Relaxed structures: Fm-3m Li2Se(110) on Pnma Sr3SiO(100)

3 cells of Li2Se(110) on 1 of Sr3SiO(100), with [1-1-2] along [001]; the film is strained by −2.4% and −2.5% in the plane and +1.1% along its normal. The learned potential PET-MAD placed the film on the substrate, for up to three pairs of terminations. DFT then relaxed up to 6 Å on each side of the interface, with the rest of the substrate held and the rest of the film rigid, and the same atoms of each slab alone.

The interface (54 Li, 14 O, 27 Se, 14 Si and 42 Sr atoms), relaxed in r2SCAN+rVV10:
151
Lattice="7.1204 0 0 0 10.0566 0 0 0 56" pbc="T T F"
Sr 1.285 0.062 6.7
Sr 1.285 4.967 6.699
Sr 3.932 2.515 7.77
O 3.379 0.053 7.991
O 3.379 4.97 7.989
Sr 3.501 7.544 8.016
Si 0.223 7.542 8.132
Si 0.118 2.514 8.246
Sr 5.576 5.193 9.437
Sr 5.574 9.891 9.438
Sr 2.043 0.248 10.053
Sr 2.043 4.779 10.052
Si 3.635 7.543 11.405
O 7.112 0.012 11.548
Sr 6.735 2.515 11.535
O 7.113 5.014 11.547
Sr 0.329 7.543 11.519
Si 3.574 2.515 11.708
Sr 5.162 5.318 13.124
Sr 5.162 9.767 13.124
Sr 1.602 0.29 13.478
Sr 1.602 4.738 13.478
Sr 3.958 2.514 15.033
Si 7.096 7.543 14.961
O 3.56 0 15.078
O 3.56 5.028 15.078
Sr 3.163 7.543 15.122
Si 0.025 2.514 15.195
Sr 5.519 5.318 16.678
Sr 5.519 9.767 16.678
Sr 1.958 0.29 17.031
Sr 1.958 4.738 17.031
Si 3.585 7.543 18.514
O 0 0 18.631
Sr 6.723 2.514 18.587
O 0 5.028 18.631
Si 3.535 2.514 18.748
Sr 0.398 7.543 18.676
Sr 5.162 5.318 20.231
Sr 5.162 9.767 20.231
Sr 1.602 0.29 20.585
Sr 1.602 4.738 20.585
Sr 3.958 2.514 22.141
Si 7.096 7.543 22.068
O 3.56 0 22.185
O 3.56 5.028 22.185
Sr 3.163 7.543 22.229
Si 0.025 2.514 22.302
Sr 5.519 5.318 23.785
Sr 5.519 9.767 23.785
Sr 1.958 0.29 24.139
Sr 1.958 4.738 24.139
Sr 6.804 2.499 25.721
O 0.01 5.01 25.747
Si 3.552 7.569 25.651
O 0.008 10.027 25.699
Si 3.551 2.503 25.85
Sr 0.341 7.508 25.764
Sr 5.07 5.215 27.19
Sr 5.195 9.867 27.353
Sr 1.655 0.146 27.579
Sr 1.541 4.763 27.857
Si 7.01 7.556 29.115
Si 7.113 2.272 29.188
O 3.716 4.999 29.211
Sr 3.659 2.488 29.325
Sr 3.278 7.445 29.255
O 3.548 10.005 29.302
Li 2.016 9.965 30.469
Sr 5.749 4.96 30.598
Sr 5.557 9.826 30.869
Li 0.692 7.394 31.654
Li 0.494 2.659 31.83
Se 2.896 8.5 32.398
Se 4.966 2.267 32.542
Se 0.641 5.142 32.759
Li 2.868 6.025 32.799
Li 3.176 0.776 33.146
Li 6.143 3.818 34.04
Li 6.225 1.055 34.498
Li 1.51 9.298 34.549
Se 1.503 1.875 34.621
Li 6.512 6.309 34.594
Li 4.027 7.845 34.609
Se 6.305 8.697 34.562
Li 3.814 2.832 34.71
Li 1.728 4.416 34.8
Se 4.122 5.308 34.768
Se 5.129 1.954 36.74
Li 0.366 7.848 36.745
Li 5.177 9.471 36.724
Li 2.725 1.072 36.75
Li 0.411 2.71 36.789
Se 0.43 5.276 36.791
Li 2.825 6.145 36.801
Se 2.773 8.637 36.755
Li 5.172 4.476 36.865
Li 6.326 1.109 38.913
Se 1.59 1.938 38.913
Li 3.976 2.767 38.914
Li 1.579 4.461 38.913
Se 3.963 5.29 38.913
Li 6.349 6.119 38.914
Li 3.953 7.813 38.913
Se 6.337 8.642 38.913
Li 1.602 9.472 38.914
Li 2.766 1.109 41.041
Se 5.15 1.938 41.041
Li 0.415 2.767 41.042
Li 5.139 4.461 41.041
Se 0.403 5.29 41.041
Li 2.789 6.119 41.042
Li 0.392 7.813 41.041
Se 2.776 8.642 41.041
Li 5.162 9.472 41.042
Li 6.326 1.109 43.169
Se 1.59 1.938 43.169
Li 3.976 2.767 43.171
Li 1.579 4.461 43.169
Se 3.963 5.29 43.169
Li 6.349 6.119 43.171
Li 3.953 7.813 43.169
Se 6.337 8.642 43.169
Li 1.602 9.472 43.171
Li 2.77 1.106 45.284
Se 5.15 1.938 45.269
Li 0.414 2.769 45.287
Li 5.143 4.458 45.284
Se 0.403 5.29 45.269
Li 2.787 6.122 45.287
Li 0.396 7.811 45.284
Se 2.776 8.642 45.269
Li 5.161 9.474 45.287
Li 6.303 1.124 47.407
Se 1.59 1.938 47.436
Li 3.993 2.754 47.405
Li 1.556 4.476 47.407
Se 3.963 5.29 47.436
Li 6.366 6.106 47.405
Li 3.929 7.828 47.407
Se 6.337 8.642 47.436
Li 1.619 9.458 47.405
Li 2.889 1.024 49.413
Li 0.298 2.85 49.42
Li 5.262 4.376 49.413
Li 2.672 6.202 49.42
Li 0.515 7.728 49.413
Li 5.045 9.554 49.42
Se 5.15 1.936 49.529
Se 0.403 5.288 49.529
Se 2.776 8.641 49.529

The strained slab of Fm-3m Li2Se(110) alone (54 Li and 27 Se atoms), relaxed in r2SCAN+rVV10:
81
Lattice="7.1204 0 0 0 10.0566 0 0 0 30.24" pbc="T T F"
Se 5.155 1.824 6.636
Se 0.403 5.182 6.633
Se 2.778 8.532 6.635
Li 2.673 6.092 6.746
Li 2.89 0.915 6.761
Li 0.302 2.741 6.75
Li 5.254 4.259 6.756
Li 0.513 7.622 6.754
Li 5.046 9.442 6.75
Se 1.592 1.828 8.729
Se 3.963 5.178 8.729
Se 6.337 8.531 8.73
Li 6.31 1.008 8.755
Li 3.998 2.642 8.759
Li 1.565 4.365 8.753
Li 6.367 5.994 8.752
Li 3.937 7.714 8.755
Li 1.619 9.346 8.755
Li 2.768 0.997 10.876
Se 5.151 1.827 10.892
Li 0.416 2.656 10.875
Li 5.143 4.35 10.881
Se 0.403 5.178 10.892
Li 2.788 6.007 10.875
Li 0.395 7.7 10.879
Se 2.778 8.53 10.892
Li 5.162 9.36 10.879
Li 6.327 0.997 12.991
Se 1.591 1.826 12.991
Li 3.977 2.655 12.992
Li 1.58 4.349 12.991
Se 3.964 5.178 12.991
Li 6.351 6.008 12.992
Li 3.954 7.701 12.991
Se 6.338 8.531 12.991
Li 1.604 9.36 12.992
Li 2.767 0.997 15.119
Se 5.151 1.826 15.119
Li 0.417 2.655 15.12
Li 5.141 4.349 15.119
Se 0.404 5.178 15.119
Li 2.79 6.008 15.12
Li 0.394 7.701 15.119
Se 2.778 8.531 15.119
Li 5.164 9.36 15.12
Li 6.327 0.997 17.247
Se 1.591 1.826 17.247
Li 3.977 2.655 17.248
Li 1.58 4.349 17.247
Se 3.964 5.178 17.247
Li 6.351 6.008 17.248
Li 3.954 7.701 17.247
Se 6.338 8.531 17.247
Li 1.604 9.36 17.248
Se 5.151 1.826 19.346
Se 0.404 5.178 19.346
Se 2.778 8.53 19.346
Li 2.771 0.994 19.362
Li 0.415 2.658 19.365
Li 5.144 4.347 19.362
Li 2.788 6.01 19.365
Li 0.397 7.699 19.362
Li 5.162 9.362 19.365
Li 6.304 1.012 21.485
Se 1.591 1.826 21.514
Li 3.994 2.642 21.483
Li 1.557 4.364 21.485
Se 3.965 5.178 21.514
Li 6.367 5.994 21.483
Li 3.93 7.716 21.485
Se 6.338 8.53 21.514
Li 1.62 9.346 21.483
Li 2.89 0.912 23.491
Li 0.299 2.738 23.498
Li 5.264 4.264 23.491
Li 2.673 6.09 23.498
Li 0.517 7.616 23.491
Li 5.046 9.442 23.498
Se 5.151 1.825 23.607
Se 0.404 5.177 23.607
Se 2.778 8.529 23.607
